Relaxed crystal structures

TiOCl (Pmmn), relaxed in rev-vdW-DF2:
{"group": "Pmmn", "origin": 2, "cell": {"a": 3.237, "b": 3.997, "c": 7.508}, "sites": [["Ti", "2a", 0.25, 0.25, 0.092], ["O", "2b", 0.25, 0.75, 0.0798], ["Cl", "2b", 0.25, 0.75, 0.6697]]}

TiOBr (Pmmn), relaxed in rev-vdW-DF2:
{"group": "Pmmn", "origin": 2, "cell": {"a": 3.363, "b": 4.02, "c": 7.966}, "sites": [["Ti", "2a", 0.25, 0.25, 0.0789], ["O", "2b", 0.25, 0.75, 0.0701], ["Br", "2b", 0.25, 0.75, 0.6753]]}

TiOBr (Pmmn), relaxed in HSE06+D3:
{"group": "Pmmn", "origin": 2, "cell": {"a": 3.463, "b": 3.749, "c": 8.351}, "sites": [["Ti", "2a", 0.25, 0.25, 0.1119], ["O", "2b", 0.25, 0.75, 0.0506], ["Br", "2b", 0.25, 0.75, 0.6666]]}

TiOF (Pmmn), relaxed in rev-vdW-DF2:
{"group": "Pmmn", "origin": 2, "cell": {"a": 3.034, "b": 3.992, "c": 5.72}, "sites": [["Ti", "2a", 0.25, 0.25, 0.1279], ["O", "2b", 0.25, 0.75, 0.1153], ["F", "2b", 0.25, 0.75, 0.6442]]}

TiOI (Pmmn), relaxed in rev-vdW-DF2:
{"group": "Pmmn", "origin": 2, "cell": {"a": 3.544, "b": 4.063, "c": 8.626}, "sites": [["Ti", "2a", 0.25, 0.25, 0.0626], ["O", "2b", 0.25, 0.75, 0.0553], ["I", "2b", 0.25, 0.75, 0.6824]]}

TiSF (Pmmn), relaxed in rev-vdW-DF2:
{"group": "Pmmn", "origin": 2, "cell": {"a": 3.284, "b": 4.756, "c": 6.194}, "sites": [["Ti", "2a", 0.25, 0.25, 0.1236], ["S", "2b", 0.25, 0.75, 0.173], ["F", "2b", 0.25, 0.75, 0.6884]]}

TiSeCl (Pmmn), relaxed in rev-vdW-DF2:
{"group": "Pmmn", "origin": 2, "cell": {"a": 3.47, "b": 5.05, "c": 7.209}, "sites": [["Ti", "2a", 0.25, 0.25, 0.111], ["Se", "2b", 0.25, 0.75, 0.151], ["Cl", "2b", 0.25, 0.75, 0.6481]]}

TiHO (Pmmn), relaxed in rev-vdW-DF2:
{"group": "Pmmn", "origin": 2, "cell": {"a": 2.969, "b": 3.95, "c": 5.431}, "sites": [["Ti", "2a", 0.25, 0.25, 0.1361], ["O", "2b", 0.25, 0.75, 0.1345], ["H", "2b", 0.25, 0.75, 0.6547]]}

TiHCl (Pmmn), relaxed in rev-vdW-DF2:
{"group": "Pmmn", "origin": 2, "cell": {"a": 3.089, "b": 3.594, "c": 8.229}, "sites": [["Ti", "2a", 0.25, 0.25, 0.1122], ["H", "2b", 0.25, 0.75, 0.0252], ["Cl", "2b", 0.25, 0.75, 0.6679]]}

TiSBr (Pmmn), relaxed in rev-vdW-DF2:
{"group": "Pmmn", "origin": 2, "cell": {"a": 3.499, "b": 4.789, "c": 7.633}, "sites": [["Ti", "2a", 0.25, 0.25, 0.1001], ["S", "2b", 0.25, 0.75, 0.1233], ["Br", "2b", 0.25, 0.75, 0.6477]]}

TiSCl (Pmmn), relaxed in HSE06+D3:
{"group": "Pmmn", "origin": 2, "cell": {"a": 3.465, "b": 4.931, "c": 7.022}, "sites": [["Ti", "2a", 0.25, 0.25, 0.1271], ["S", "2b", 0.25, 0.75, 0.1185], ["Cl", "2b", 0.25, 0.75, 0.6327]]}
